Relaxed surfaces of ThSe (P4/nmm)

Miller indices refer to the conventional cell with roughly a = 4.2 Å, c = 6.0 Å. A slab's termination, or an adsorbate's site, needn't be the most stable one. Unless it was free, the lattice is the bulk crystal's, which may come from another functional.

A (001) slab (6 Se and 6 Th atoms), relaxed in r2SCAN:
12
Lattice="4.1844 0 0 0 4.1844 0 0 0 31.0211" pbc="T T F"
Se 3.138 3.138 7.637
Th 1.046 1.046 8.285
Th 3.138 3.138 10.78
Se 1.046 1.046 11.209
Se 3.138 3.138 13.797
Th 1.046 1.046 14.205
Th 3.138 3.138 16.816
Se 1.046 1.046 17.224
Se 3.138 3.138 19.812
Th 1.046 1.046 20.241
Th 3.138 3.138 22.736
Se 1.046 1.046 23.384

A (110) slab (10 Se and 10 Th atoms), relaxed in r2SCAN:
20
Lattice="5.9177 0 0 0 6.0123 0 0 0 27.4553" pbc="T T F"
Se 2.959 1.574 7.538
Se 0 4.438 7.538
Th 0 1.399 8.026
Th 2.959 4.613 8.026
Th 2.959 1.302 10.685
Th 0 4.71 10.685
Se 0 1.742 10.84
Se 2.959 4.27 10.84
Th 0 1.319 13.728
Se 2.959 1.675 13.728
Se 0 4.337 13.728
Th 2.959 4.693 13.728
Se 0 1.742 16.615
Se 2.959 4.27 16.615
Th 2.959 1.302 16.77
Th 0 4.71 16.77
Th 0 1.399 19.429
Th 2.959 4.613 19.429
Se 2.959 1.574 19.918
Se 0 4.438 19.918
